Relaxed structures: C2/m NbSb2(001) on I41/a BaMoO4(001)

5 cells of NbSb2(001) on 3 of BaMoO4(001), with [110] along [100]; the film is strained by +3.3% and −3.4% in the plane and +0.3% along its normal. The learned potential PET-MAD placed the film on the substrate, for up to three pairs of terminations. DFT then relaxed up to 6 Å on each side of the interface, with the rest of the substrate held and the rest of the film rigid, and the same atoms of each slab alone.

The interface (18 Ba, 18 Mo, 20 Nb, 72 O and 40 Sb atoms), relaxed in r2SCAN+rVV10:
168
Lattice="5.5882 0 0 0 16.7646 0 0 0 46.08" pbc="T T F"
O 4.354 2.029 6.901
O 1.219 3.564 6.9
O 4.354 7.617 6.901
O 1.219 9.152 6.9
O 4.354 13.205 6.901
O 1.219 14.741 6.9
Ba 2.793 -0.001 7.837
Ba 2.793 5.587 7.837
Ba 2.793 11.176 7.837
Mo 5.584 2.792 7.892
Mo 5.584 8.38 7.892
Mo 5.584 13.969 7.892
O 0.779 1.482 8.83
O 4.805 4.098 8.839
O 0.779 7.07 8.83
O 4.805 9.687 8.839
O 0.779 12.658 8.83
O 4.805 15.275 8.839
O 3.495 1.492 10.001
O 2.093 4.094 10.002
O 3.495 7.08 10.001
O 2.093 9.683 10.002
O 3.495 12.669 10.001
O 2.093 15.271 10.002
Ba 5.588 0.001 10.981
Mo 2.795 2.794 10.984
Ba 5.588 5.589 10.981
Mo 2.795 8.382 10.984
Ba 5.588 11.177 10.981
Mo 2.795 13.97 10.984
O 1.496 2.102 11.975
O 4.093 3.486 11.975
O 1.496 7.69 11.975
O 4.093 9.074 11.975
O 1.496 13.278 11.975
O 4.093 14.663 11.975
O 4.093 0.692 13.146
O 1.496 4.896 13.146
O 4.093 6.28 13.146
O 1.496 10.484 13.146
O 4.093 11.868 13.146
O 1.496 16.073 13.146
Mo 2.794 0 14.138
Ba 0 2.794 14.138
Mo 2.794 5.588 14.138
Ba 0 8.382 14.138
Mo 2.794 11.176 14.138
Ba 0 13.97 14.138
O 2.102 1.299 15.131
O 3.486 4.29 15.131
O 2.102 6.887 15.131
O 3.486 9.878 15.131
O 2.102 12.475 15.131
O 3.486 15.466 15.131
O 4.896 1.299 16.302
O 0.692 4.29 16.302
O 4.896 6.887 16.302
O 0.692 9.878 16.302
O 4.896 12.475 16.302
O 0.692 15.466 16.302
Mo 0 0 17.295
Ba 2.794 2.794 17.295
Mo 0 5.588 17.295
Ba 2.794 8.382 17.295
Mo 0 11.176 17.295
Ba 2.794 13.97 17.295
O 1.299 0.692 18.287
O 4.29 4.896 18.287
O 1.299 6.28 18.287
O 4.29 10.484 18.287
O 1.299 11.868 18.287
O 4.29 16.073 18.287
O 4.29 2.102 19.459
O 1.299 3.486 19.459
O 4.29 7.69 19.459
O 1.299 9.074 19.459
O 4.29 13.278 19.459
O 1.299 14.663 19.459
Mo 5.577 8.402 20.443
Mo 0.013 13.952 20.419
Ba 2.786 0.079 20.492
Mo 5.571 2.827 20.456
Ba 2.769 5.613 20.514
Ba 2.775 11.102 20.471
O 0.652 1.513 21.444
O 4.861 4.158 21.387
O 0.691 7.122 21.436
O 4.95 9.748 21.412
O 0.727 12.675 21.422
O 4.975 15.28 21.399
O 3.416 12.658 22.485
O 1.758 4.031 22.744
O 3.518 7.249 22.682
O 3.657 1.724 22.841
O 2.597 15.519 22.833
O 2.021 9.67 23.129
Ba 0.021 11.299 23.53
Ba 5.549 5.782 23.602
Mo 2.978 13.961 23.615
Ba 5.309 16.648 23.557
Mo 2.614 2.858 23.738
Mo 2.827 8.306 23.948
O 1.444 1.518 24.446
O 3.911 3.962 24.508
O 1.439 13.6 24.498
O 4.505 14.052 24.605
O 4.015 9.302 25.147
O 2.891 6.391 25.195
Nb 2.961 4.54 26.233
Nb 0.343 14.153 26.225
Nb 1.729 1.09 26.358
Nb 3.857 7.595 26.524
Nb 4.75 10.635 26.588
Sb 0.996 8.507 26.86
Sb 1.9 11.786 26.864
Sb 3.082 15.318 26.917
Sb 4.402 1.836 26.956
Sb 0.056 5.235 27.019
Sb 0.368 16.186 28.409
Sb 1.594 2.857 28.515
Sb 4.767 12.819 28.501
Sb 2.691 6.132 28.69
Sb 3.678 9.434 28.778
Nb 3.075 0.411 29.116
Nb 4.273 3.764 29.1
Nb 0.813 10.417 29.135
Nb 1.905 13.778 29.096
Nb 5.385 7.086 29.161
Sb 4.564 1.777 31.156
Sb 0.093 5.13 31.156
Sb 1.211 8.483 31.156
Sb 2.328 11.836 31.156
Sb 3.446 15.189 31.156
Sb 1.614 0.847 31.614
Sb 2.732 4.2 31.614
Sb 3.849 7.553 31.614
Sb 4.967 10.906 31.614
Sb 0.496 14.259 31.614
Nb 3.074 2.235 33.623
Nb 4.192 5.588 33.623
Nb 5.31 8.941 33.623
Nb 0.839 12.294 33.623
Nb 1.957 15.647 33.623
Sb 0.203 3.207 34.218
Sb 1.321 6.56 34.218
Sb 2.439 9.913 34.218
Sb 3.556 13.266 34.218
Sb 4.674 16.619 34.218
Sb 1.894 0.771 35.844
Sb 3.012 4.124 35.844
Sb 4.13 7.477 35.844
Sb 5.247 10.83 35.844
Sb 0.777 14.183 35.844
Nb 4.617 1.729 36.417
Nb 0.146 5.082 36.417
Nb 1.264 8.435 36.417
Nb 2.381 11.788 36.417
Nb 3.499 15.14 36.417
Sb 0.576 3.073 38.408
Sb 1.694 6.426 38.408
Sb 2.811 9.779 38.408
Sb 3.929 13.132 38.408
Sb 5.047 16.485 38.408
Sb 3.448 2.12 39.068
Sb 4.566 5.473 39.068
Sb 0.095 8.826 39.068
Sb 1.213 12.179 39.068
Sb 2.331 15.532 39.068

The strained slab of C2/m NbSb2(001) alone (20 Nb and 40 Sb atoms), relaxed in r2SCAN+rVV10:
60
Lattice="5.5882 0 0 0 16.7646 0 0 0 25.6" pbc="T T F"
Sb 4.261 1.825 6.54
Sb 5.378 5.178 6.54
Sb 0.908 8.531 6.54
Sb 2.025 11.884 6.54
Sb 3.143 15.237 6.54
Nb 1.596 0.851 6.658
Nb 2.714 4.203 6.658
Nb 3.832 7.557 6.658
Nb 4.949 10.909 6.658
Nb 0.479 14.262 6.658
Sb 1.243 2.83 8.571
Sb 2.361 6.183 8.571
Sb 3.478 9.536 8.571
Sb 4.596 12.889 8.571
Sb 0.125 16.242 8.571
Nb 2.879 0.426 8.964
Nb 3.996 3.779 8.964
Nb 5.114 7.132 8.964
Nb 0.643 10.485 8.964
Nb 1.761 13.838 8.964
Sb 4.327 1.823 11.068
Sb 5.444 5.176 11.068
Sb 0.974 8.529 11.068
Sb 2.091 11.882 11.068
Sb 3.209 15.235 11.068
Sb 1.377 0.893 11.526
Sb 2.495 4.246 11.526
Sb 3.612 7.599 11.526
Sb 4.73 10.952 11.526
Sb 0.259 14.305 11.526
Nb 2.837 2.281 13.535
Nb 3.955 5.634 13.535
Nb 5.073 8.987 13.535
Nb 0.602 12.34 13.535
Nb 1.72 15.693 13.535
Sb 5.554 3.253 14.129
Sb 1.084 6.606 14.129
Sb 2.202 9.959 14.129
Sb 3.319 13.312 14.129
Sb 4.437 16.665 14.129
Sb 1.657 0.817 15.755
Sb 2.775 4.17 15.755
Sb 3.893 7.523 15.755
Sb 5.01 10.876 15.755
Sb 0.54 14.228 15.755
Nb 4.38 1.774 16.328
Nb 5.497 5.128 16.328
Nb 1.027 8.48 16.328
Nb 2.144 11.833 16.328
Nb 3.262 15.186 16.328
Sb 0.339 3.119 18.319
Sb 1.457 6.471 18.319
Sb 2.574 9.824 18.319
Sb 3.692 13.177 18.319
Sb 4.81 16.53 18.319
Sb 3.211 2.166 18.98
Sb 4.329 5.519 18.98
Sb 5.447 8.872 18.98
Sb 0.976 12.225 18.98
Sb 2.094 15.578 18.98

The interface (18 Ba, 18 Mo, 20 Nb, 72 O and 40 Sb atoms), relaxed in r2SCAN+rVV10:
168
Lattice="5.5882 0 0 0 16.7646 0 0 0 48" pbc="T T F"
O 4.354 2.029 7.125
O 1.219 3.564 7.124
O 4.354 7.617 7.125
O 1.219 9.152 7.124
O 4.354 13.205 7.125
O 1.219 14.741 7.124
Ba 2.793 -0.001 8.061
Mo 5.584 2.792 8.116
Ba 2.793 5.587 8.061
Mo 5.584 8.38 8.116
Ba 2.793 11.176 8.061
Mo 5.584 13.969 8.116
O 0.779 1.482 9.054
O 4.805 4.098 9.063
O 0.779 7.07 9.054
O 4.805 9.687 9.063
O 0.779 12.658 9.054
O 4.805 15.275 9.063
O 3.495 1.492 10.226
O 2.093 4.094 10.226
O 3.495 7.08 10.226
O 2.093 9.683 10.226
O 3.495 12.669 10.226
O 2.093 15.271 10.226
Ba 5.588 0.001 11.205
Mo 2.795 2.794 11.208
Ba 5.588 5.589 11.205
Mo 2.795 8.382 11.208
Ba 5.588 11.177 11.205
Mo 2.795 13.97 11.208
O 1.496 2.102 12.199
O 4.093 3.486 12.199
O 1.496 7.69 12.199
O 4.093 9.074 12.199
O 1.496 13.278 12.199
O 4.093 14.663 12.199
O 4.093 0.692 13.37
O 1.496 4.896 13.37
O 4.093 6.28 13.37
O 1.496 10.484 13.37
O 4.093 11.868 13.37
O 1.496 16.073 13.37
Mo 2.794 0 14.363
Ba 0 2.794 14.363
Mo 2.794 5.588 14.363
Ba 0 8.382 14.363
Mo 2.794 11.176 14.363
Ba 0 13.97 14.363
O 2.102 1.299 15.355
O 3.486 4.29 15.355
O 2.102 6.887 15.355
O 3.486 9.878 15.355
O 2.102 12.475 15.355
O 3.486 15.466 15.355
O 4.896 1.299 16.526
O 0.692 4.29 16.526
O 4.896 6.887 16.526
O 0.692 9.878 16.526
O 4.896 12.475 16.526
O 0.692 15.466 16.526
Mo 0 0 17.519
Ba 2.794 2.794 17.519
Mo 0 5.588 17.519
Ba 2.794 8.382 17.519
Mo 0 11.176 17.519
Ba 2.794 13.97 17.519
O 1.299 0.692 18.512
O 4.29 4.896 18.512
O 1.299 6.28 18.512
O 4.29 10.484 18.512
O 1.299 11.868 18.512
O 4.29 16.073 18.512
O 4.29 2.102 19.683
O 1.299 3.486 19.683
O 4.29 7.69 19.683
O 1.299 9.074 19.683
O 4.29 13.278 19.683
O 1.299 14.663 19.683
Ba 2.772 16.756 20.642
Mo 5.581 2.807 20.675
Ba 2.793 5.59 20.669
Mo 0.004 8.377 20.673
Ba 2.804 11.196 20.652
Mo 5.584 13.978 20.677
O 4.86 15.276 21.643
O 0.714 1.537 21.682
O 4.882 4.115 21.654
O 0.712 7.091 21.67
O 4.903 9.664 21.683
O 0.707 12.675 21.655
O 3.562 1.506 22.686
O 3.584 12.695 22.746
O 1.942 15.27 22.724
O 2.011 4.116 22.817
O 3.57 7.092 22.84
O 2.116 9.756 22.827
Mo 2.833 2.787 23.684
Mo 2.741 13.979 23.677
Ba 5.541 0.021 23.813
Mo 2.794 8.403 23.761
Ba 5.564 11.213 23.806
Ba 0.025 5.568 23.884
O 4.131 3.488 24.627
O 1.477 7.706 24.662
O 1.524 13.193 24.668
O 3.917 14.78 24.689
O 1.696 1.999 24.789
O 3.999 9.08 24.901
Sb 5.118 8.306 26.93
Sb 3.243 1.302 26.991
Sb 2.561 5.187 27.074
Sb 0.601 15.415 27.05
Sb 4.65 12.149 27.208
Nb 4.185 6.574 28.884
Nb 0.857 13.391 28.947
Nb 3.174 3.292 28.966
Nb 5.405 10.087 28.961
Nb 2.048 16.618 29.034
Sb 0.263 4.252 29.417
Sb 1.401 7.587 29.37
Sb 2.499 10.991 29.422
Sb 4.854 0.848 29.475
Sb 3.621 14.28 29.452
Sb 4.122 8.54 31.041
Sb 1.913 1.853 31.112
Sb 3.034 5.199 31.127
Sb 5.29 11.911 31.162
Sb 0.787 15.202 31.168
Nb 4.623 2.805 31.647
Nb 0.162 6.143 31.617
Nb 1.256 9.493 31.636
Nb 2.428 12.837 31.679
Nb 3.506 16.216 31.65
Sb 4.983 0.833 33.681
Sb 0.512 4.186 33.681
Sb 1.63 7.538 33.681
Sb 2.748 10.891 33.681
Sb 3.865 14.244 33.681
Sb 3.151 3.255 34.14
Sb 4.269 6.608 34.14
Sb 5.386 9.961 34.14
Sb 0.916 13.314 34.14
Sb 2.033 16.667 34.14
Nb 3.509 1.288 36.147
Nb 4.626 4.64 36.147
Nb 0.156 7.993 36.147
Nb 1.273 11.346 36.147
Nb 2.391 14.699 36.147
Sb 0.664 2.235 36.694
Sb 1.781 5.588 36.694
Sb 2.899 8.941 36.694
Sb 4.017 12.293 36.694
Sb 5.134 15.646 36.694
Sb 3.432 3.176 38.421
Sb 4.55 6.529 38.421
Sb 0.079 9.882 38.421
Sb 1.197 13.235 38.421
Sb 2.315 16.588 38.421
Nb 5.082 0.761 38.862
Nb 0.611 4.114 38.862
Nb 1.729 7.467 38.862
Nb 2.847 10.82 38.862
Nb 3.964 14.173 38.862
Sb 0.545 2.265 40.932
Sb 1.663 5.618 40.932
Sb 2.781 8.971 40.932
Sb 3.898 12.324 40.932
Sb 5.016 15.677 40.932

The strained slab of C2/m NbSb2(001) alone (20 Nb and 40 Sb atoms), relaxed in r2SCAN+rVV10:
60
Lattice="5.5882 0 0 0 16.7646 0 0 0 28" pbc="T T F"
Sb 4.251 4.575 7.028
Sb 5.298 8.279 7.035
Sb 2.039 14.823 7.038
Sb 1.509 2.001 7.141
Sb 4.838 12.106 7.145
Nb 2.043 0.015 9.012
Nb 4.303 6.622 9.045
Nb 5.39 10.13 9.025
Nb 0.843 13.313 9.026
Nb 3.07 3.21 9.061
Sb 0.333 4.202 9.446
Sb 1.495 7.612 9.36
Sb 4.745 0.894 9.479
Sb 2.505 10.992 9.47
Sb 3.688 14.29 9.478
Sb 2.99 5.196 11.148
Sb 4.128 8.594 11.127
Sb 0.772 15.272 11.141
Sb 1.91 1.822 11.248
Sb 5.27 11.921 11.244
Nb 0.109 6.195 11.581
Nb 4.629 2.794 11.677
Nb 1.27 9.512 11.668
Nb 2.395 12.871 11.671
Nb 3.491 16.214 11.682
Sb 4.969 0.849 13.71
Sb 0.499 4.201 13.71
Sb 1.616 7.554 13.71
Sb 2.734 10.907 13.71
Sb 3.852 14.26 13.71
Sb 3.138 3.271 14.168
Sb 4.255 6.624 14.168
Sb 5.373 9.977 14.168
Sb 0.902 13.33 14.168
Sb 2.02 16.683 14.168
Nb 3.495 1.303 16.175
Nb 4.613 4.656 16.175
Nb 0.142 8.009 16.175
Nb 1.26 11.362 16.175
Nb 2.377 14.715 16.175
Sb 0.65 2.251 16.722
Sb 1.768 5.604 16.722
Sb 2.886 8.957 16.722
Sb 4.003 12.309 16.722
Sb 5.121 15.662 16.722
Sb 3.419 3.192 18.449
Sb 4.537 6.545 18.449
Sb 0.066 9.898 18.449
Sb 1.184 13.251 18.449
Sb 2.301 16.604 18.449
Nb 5.069 0.777 18.89
Nb 0.598 4.13 18.89
Nb 1.716 7.483 18.89
Nb 2.833 10.836 18.89
Nb 3.951 14.189 18.89
Sb 0.532 2.281 20.96
Sb 1.65 5.634 20.96
Sb 2.767 8.987 20.96
Sb 3.885 12.34 20.96
Sb 5.003 15.693 20.96

The interface (18 Ba, 18 Mo, 20 Nb, 72 O and 40 Sb atoms), relaxed in r2SCAN+rVV10:
168
Lattice="5.5882 0 0 0 16.7646 0 0 0 46.08" pbc="T T F"
O 4.354 2.029 6.734
O 1.219 3.564 6.733
O 4.354 7.617 6.734
O 1.219 9.152 6.733
O 4.354 13.205 6.734
O 1.219 14.741 6.733
Ba 2.793 -0.001 7.669
Mo 5.584 2.792 7.724
Ba 2.793 5.587 7.669
Mo 5.584 8.38 7.724
Ba 2.793 11.176 7.669
Mo 5.584 13.969 7.724
O 0.779 1.482 8.663
O 4.805 4.098 8.672
O 0.779 7.07 8.663
O 4.805 9.687 8.672
O 0.779 12.658 8.663
O 4.805 15.275 8.672
O 3.495 1.492 9.834
O 2.093 4.094 9.834
O 3.495 7.08 9.834
O 2.093 9.683 9.834
O 3.495 12.669 9.834
O 2.093 15.271 9.834
Ba 5.588 0.001 10.814
Mo 2.795 2.794 10.817
Ba 5.588 5.589 10.814
Mo 2.795 8.382 10.817
Ba 5.588 11.177 10.814
Mo 2.795 13.97 10.817
O 1.496 2.102 11.807
O 4.093 3.486 11.807
O 1.496 7.69 11.807
O 4.093 9.074 11.807
O 1.496 13.278 11.807
O 4.093 14.663 11.807
O 4.093 0.692 12.979
O 1.496 4.896 12.979
O 4.093 6.28 12.979
O 1.496 10.484 12.979
O 4.093 11.868 12.979
O 1.496 16.073 12.979
Mo 2.794 0 13.971
Ba 0 2.794 13.971
Mo 2.794 5.588 13.971
Ba 0 8.382 13.971
Mo 2.794 11.176 13.971
Ba 0 13.97 13.971
O 2.102 1.299 14.964
O 3.486 4.29 14.964
O 2.102 6.887 14.964
O 3.486 9.878 14.964
O 2.102 12.475 14.964
O 3.486 15.466 14.964
O 4.896 1.299 16.135
O 0.692 4.29 16.135
O 4.896 6.887 16.135
O 0.692 9.878 16.135
O 4.896 12.475 16.135
O 0.692 15.466 16.135
Mo 0 0 17.128
Ba 2.794 2.794 17.128
Mo 0 5.588 17.128
Ba 2.794 8.382 17.128
Mo 0 11.176 17.128
Ba 2.794 13.97 17.128
O 1.299 0.692 18.12
O 4.29 4.896 18.12
O 1.299 6.28 18.12
O 4.29 10.484 18.12
O 1.299 11.868 18.12
O 4.29 16.073 18.12
O 4.29 2.102 19.291
O 1.299 3.486 19.291
O 4.29 7.69 19.291
O 1.299 9.074 19.291
O 4.29 13.278 19.291
O 1.299 14.663 19.291
Ba 2.791 5.578 20.244
Ba 2.796 0.014 20.271
Mo 5.587 2.796 20.285
Mo 0.001 8.383 20.284
Ba 2.793 11.171 20.282
Mo 5.587 13.972 20.285
O 0.698 1.497 21.272
O 4.874 4.084 21.274
O 0.731 7.106 21.276
O 4.902 9.692 21.268
O 0.704 12.677 21.277
O 4.867 15.258 21.273
O 2.001 4.119 22.349
O 3.606 7.067 22.277
O 1.99 15.283 22.348
O 3.558 1.492 22.429
O 3.56 12.655 22.413
O 2.063 9.705 22.471
Mo 2.769 2.83 23.323
Mo 2.877 8.338 23.299
Mo 2.763 13.987 23.306
Ba 5.575 0.011 23.444
Ba 0.007 5.606 23.425
Ba 0.015 11.179 23.448
O 1.513 2.121 24.317
O 3.964 3.609 24.347
O 4.194 8.993 24.256
O 1.525 13.271 24.329
O 3.962 14.754 24.334
O 1.724 7.535 24.351
Sb 3.455 10.76 26.91
Sb 1.588 16.744 26.898
Sb 0.331 3.849 26.994
Sb 4.796 7.047 27.013
Sb 2.774 13.879 27.168
Sb 4.529 1.353 27.586
Sb 2.141 8.131 27.66
Sb 3.173 4.709 27.785
Sb 0.796 11.397 27.817
Sb 5.38 14.769 27.857
Nb 4.818 3.377 29.642
Nb 0.355 0.026 29.671
Nb 3.66 6.752 29.664
Nb 2.509 10.112 29.656
Nb 1.398 13.424 29.706
Sb 1.951 2.427 30.224
Sb 0.797 5.789 30.231
Sb 5.257 9.143 30.235
Sb 4.128 12.483 30.25
Sb 3.049 15.845 30.256
Sb 4.689 1.493 31.849
Sb 3.57 4.843 31.859
Sb 2.44 8.2 31.861
Sb 1.319 11.538 31.889
Sb 0.209 14.906 31.885
Nb 1.812 0.532 32.452
Nb 0.695 3.885 32.452
Nb 5.165 7.237 32.452
Nb 4.048 10.591 32.452
Nb 2.93 13.943 32.452
Sb 2.155 2.491 34.465
Sb 1.037 5.844 34.465
Sb 5.507 9.197 34.465
Sb 4.39 12.55 34.465
Sb 3.272 15.903 34.465
Sb 0.323 0.068 34.923
Sb 4.793 3.421 34.923
Sb 3.676 6.774 34.923
Sb 2.558 10.127 34.923
Sb 1.44 13.48 34.923
Nb 0.659 2.027 36.993
Nb 5.13 5.38 36.993
Nb 4.012 8.733 36.993
Nb 2.894 12.086 36.993
Nb 1.777 15.438 36.993
Sb 3.428 1.089 37.404
Sb 2.31 4.441 37.404
Sb 1.193 7.794 37.404
Sb 0.075 11.147 37.404
Sb 4.545 14.5 37.404
Sb 0.465 0.102 39.342
Sb 4.935 3.455 39.342
Sb 3.817 6.808 39.342
Sb 2.7 10.161 39.342
Sb 1.582 13.513 39.342
Nb 2.047 2.492 39.364
Nb 0.929 5.845 39.364
Nb 5.4 9.198 39.364
Nb 4.282 12.551 39.364
Nb 3.164 15.904 39.364

The strained slab of C2/m NbSb2(001) alone (20 Nb and 40 Sb atoms), relaxed in r2SCAN+rVV10:
60
Lattice="5.5882 0 0 0 16.7646 0 0 0 25.6" pbc="T T F"
Sb 1.469 0.414 6.616
Sb 0.352 3.767 6.616
Sb 4.822 7.12 6.616
Sb 3.705 10.473 6.616
Sb 2.587 13.826 6.616
Sb 4.343 1.377 7.35
Sb 3.225 4.73 7.35
Sb 2.108 8.083 7.35
Sb 0.99 11.436 7.35
Sb 5.461 14.789 7.35
Nb 0.337 0.04 9.281
Nb 4.807 3.393 9.281
Nb 3.69 6.746 9.281
Nb 2.572 10.099 9.281
Nb 1.454 13.452 9.281
Sb 1.944 2.439 9.853
Sb 0.826 5.792 9.853
Sb 5.297 9.145 9.853
Sb 4.179 12.498 9.853
Sb 3.062 15.851 9.853
Sb 4.709 1.498 11.486
Sb 3.592 4.851 11.486
Sb 2.474 8.204 11.486
Sb 1.356 11.557 11.486
Sb 0.239 14.91 11.486
Nb 1.841 0.54 12.063
Nb 0.723 3.893 12.063
Nb 5.194 7.246 12.063
Nb 4.076 10.599 12.063
Nb 2.958 13.952 12.063
Sb 2.183 2.499 14.076
Sb 1.065 5.853 14.076
Sb 5.536 9.205 14.076
Sb 4.418 12.558 14.076
Sb 3.3 15.911 14.076
Sb 0.351 0.077 14.534
Sb 4.822 3.43 14.534
Sb 3.704 6.783 14.534
Sb 2.586 10.136 14.534
Sb 1.469 13.489 14.534
Nb 0.687 2.035 16.605
Nb 5.158 5.388 16.605
Nb 4.04 8.741 16.605
Nb 2.923 12.094 16.605
Nb 1.805 15.447 16.605
Sb 3.456 1.097 17.015
Sb 2.339 4.45 17.015
Sb 1.221 7.803 17.015
Sb 0.103 11.156 17.015
Sb 4.574 14.509 17.015
Sb 0.493 0.11 18.953
Nb 2.075 2.5 18.975
Sb 4.963 3.463 18.953
Nb 0.957 5.853 18.975
Sb 3.846 6.816 18.953
Nb 5.428 9.206 18.975
Sb 2.728 10.169 18.953
Nb 4.31 12.559 18.975
Sb 1.611 13.522 18.953
Nb 3.193 15.912 18.975
